Relaxed structures from a DFT study of the fcc Rh(111) / 7 atomic planes of Ta-terminated WC-type TaN(0001) / fcc Rh(111) junction

They can include metastable forms and reference structures, such as a clean host or a free molecule. Learned potentials proposed many of the starting structures, and made any amorphous part.

One of the parted halves (Rh80), relaxed in r2SCAN with the first 32 atoms held:
80
Lattice="10.696 0 0 -5.348 9.263 0 0 0 44" pbc="T T F"
Rh 0.099 0.414 35.12
Rh 2.773 0.414 35.12
Rh 5.447 0.414 35.12
Rh 8.121 0.414 35.12
Rh -1.238 2.73 35.12
Rh 1.436 2.73 35.12
Rh 4.11 2.73 35.12
Rh 6.784 2.73 35.12
Rh -2.575 5.046 35.12
Rh 0.099 5.046 35.12
Rh 2.773 5.046 35.12
Rh 5.447 5.046 35.12
Rh -3.912 7.361 35.12
Rh -1.238 7.361 35.12
Rh 1.436 7.361 35.12
Rh 4.11 7.361 35.12
Rh 1.436 1.186 37.321
Rh 4.11 1.186 37.321
Rh 6.784 1.186 37.321
Rh 9.458 1.186 37.321
Rh 0.099 3.502 37.321
Rh 2.773 3.502 37.321
Rh 5.447 3.502 37.321
Rh 8.121 3.502 37.321
Rh -1.238 5.818 37.321
Rh 1.436 5.818 37.321
Rh 4.11 5.818 37.321
Rh 6.784 5.818 37.321
Rh -2.575 8.133 37.321
Rh 0.099 8.133 37.321
Rh 2.773 8.133 37.321
Rh 5.447 8.133 37.321
Rh 0.101 0.414 28.575
Rh 2.775 0.414 28.575
Rh 5.449 0.415 28.575
Rh 8.123 0.414 28.575
Rh -1.236 2.73 28.575
Rh 1.438 2.73 28.575
Rh 4.112 2.73 28.575
Rh 6.786 2.73 28.575
Rh -2.573 5.046 28.575
Rh 0.101 5.046 28.575
Rh 2.775 5.046 28.575
Rh 5.449 5.046 28.575
Rh -3.91 7.362 28.575
Rh -1.236 7.362 28.575
Rh 1.438 7.362 28.575
Rh 4.112 7.362 28.575
Rh 1.434 1.187 30.735
Rh 4.108 1.187 30.735
Rh 6.783 1.187 30.735
Rh 9.457 1.187 30.735
Rh 0.097 3.503 30.735
Rh 2.772 3.503 30.735
Rh 5.445 3.503 30.735
Rh 8.12 3.503 30.735
Rh -1.239 5.819 30.735
Rh 1.434 5.819 30.735
Rh 4.109 5.818 30.735
Rh 6.783 5.818 30.735
Rh -2.576 8.134 30.735
Rh 0.097 8.134 30.735
Rh 2.771 8.134 30.734
Rh 5.445 8.134 30.735
Rh 0.098 1.959 32.93
Rh 2.772 1.959 32.93
Rh 5.446 1.959 32.93
Rh 8.12 1.958 32.93
Rh -1.239 4.274 32.93
Rh 1.435 4.275 32.93
Rh 4.109 4.274 32.93
Rh 6.783 4.274 32.93
Rh -2.576 6.59 32.93
Rh 0.098 6.59 32.93
Rh 2.772 6.59 32.93
Rh 5.446 6.59 32.93
Rh -3.913 8.906 32.93
Rh -1.239 8.906 32.93
Rh 1.435 8.906 32.93
Rh 4.109 8.906 32.93
